Relaxed crystal structures

LiPdSb (P63/mmc), relaxed in r2SCAN:
{"group": "P6_3/mmc", "cell": {"a": 4.621, "c": 5.773}, "sites": [["Li", "2a", 0, 0, 0], ["Pd", "2c", "1/3", "2/3", 0.25], ["Sb", "2d", "1/3", "2/3", 0.75]]}

LiPdBi (P63/mmc), relaxed in r2SCAN:
{"group": "P6_3/mmc", "cell": {"a": 4.759, "c": 5.938}, "sites": [["Li", "2a", 0, 0, 0], ["Pd", "2c", "1/3", "2/3", 0.25], ["Bi", "2d", "1/3", "2/3", 0.75]]}

LiRhBi (P63/mmc), relaxed in r2SCAN:
{"group": "P6_3/mmc", "cell": {"a": 4.677, "c": 5.734}, "sites": [["Li", "2a", 0, 0, 0], ["Rh", "2c", "1/3", "2/3", 0.25], ["Bi", "2d", "1/3", "2/3", 0.75]]}

LiAuGe (P63/mmc), relaxed in PBEsol:
{"group": "P6_3/mmc", "cell": {"a": 4.411, "c": 5.802}, "sites": [["Li", "2a", 0, 0, 0], ["Au", "2c", "1/3", "2/3", 0.25], ["Ge", "2d", "1/3", "2/3", 0.75]]}

LiAuSb (P63/mmc), relaxed in PBEsol:
{"group": "P6_3/mmc", "cell": {"a": 4.683, "c": 6.191}, "sites": [["Li", "2a", 0, 0, 0], ["Au", "2c", "1/3", "2/3", 0.25], ["Sb", "2d", "1/3", "2/3", 0.75]]}

LiAuGa (P63/mmc), relaxed in PBEsol:
{"group": "P6_3/mmc", "cell": {"a": 4.43, "c": 5.563}, "sites": [["Li", "2a", 0, 0, 0], ["Au", "2c", "1/3", "2/3", 0.25], ["Ga", "2d", "1/3", "2/3", 0.75]]}

LiPdSn (P63/mmc), relaxed in r2SCAN:
{"group": "P6_3/mmc", "cell": {"a": 4.626, "c": 5.6}, "sites": [["Li", "2a", 0, 0, 0], ["Pd", "2c", "1/3", "2/3", 0.25], ["Sn", "2d", "1/3", "2/3", 0.75]]}

LiAuTl (P63/mmc), relaxed in r2SCAN:
{"group": "P6_3/mmc", "cell": {"a": 4.838, "c": 6.02}, "sites": [["Li", "2a", 0, 0, 0], ["Au", "2c", "1/3", "2/3", 0.25], ["Tl", "2d", "1/3", "2/3", 0.75]]}

LiCaSn (P63/mmc), relaxed in PBEsol:
{"group": "P6_3/mmc", "cell": {"a": 4.884, "c": 7.002}, "sites": [["Ca", "2a", 0, 0, 0], ["Li", "2c", "1/3", "2/3", 0.25], ["Sn", "2d", "1/3", "2/3", 0.75]]}

LiBaSn (P63/mmc), relaxed in r2SCAN:
{"group": "P6_3/mmc", "cell": {"a": 5.131, "c": 8.796}, "sites": [["Ba", "2a", 0, 0, 0], ["Li", "2c", "1/3", "2/3", 0.25], ["Sn", "2d", "1/3", "2/3", 0.75]]}

LiAuIn (P63/mmc), relaxed in r2SCAN:
{"group": "P6_3/mmc", "cell": {"a": 4.725, "c": 5.872}, "sites": [["Li", "2a", 0, 0, 0], ["Au", "2c", "1/3", "2/3", 0.25], ["In", "2d", "1/3", "2/3", 0.75]]}

LiPdAs (P63/mmc), relaxed in r2SCAN:
{"group": "P6_3/mmc", "cell": {"a": 4.37, "c": 5.496}, "sites": [["Li", "2a", 0, 0, 0], ["Pd", "2c", "1/3", "2/3", 0.25], ["As", "2d", "1/3", "2/3", 0.75]]}

LiAgGe (P63/mmc), relaxed in PBEsol:
{"group": "P6_3/mmc", "cell": {"a": 4.453, "c": 5.725}, "sites": [["Li", "2a", 0, 0, 0], ["Ag", "2c", "1/3", "2/3", 0.25], ["Ge", "2d", "1/3", "2/3", 0.75]]}

LiAgPb (P63/mmc), relaxed in r2SCAN:
{"group": "P6_3/mmc", "cell": {"a": 4.89, "c": 6.179}, "sites": [["Li", "2a", 0, 0, 0], ["Ag", "2c", "1/3", "2/3", 0.25], ["Pb", "2d", "1/3", "2/3", 0.75]]}

LiPdGe (P63/mmc), relaxed in r2SCAN:
{"group": "P6_3/mmc", "cell": {"a": 4.354, "c": 5.364}, "sites": [["Li", "2a", 0, 0, 0], ["Pd", "2c", "1/3", "2/3", 0.25], ["Ge", "2d", "1/3", "2/3", 0.75]]}
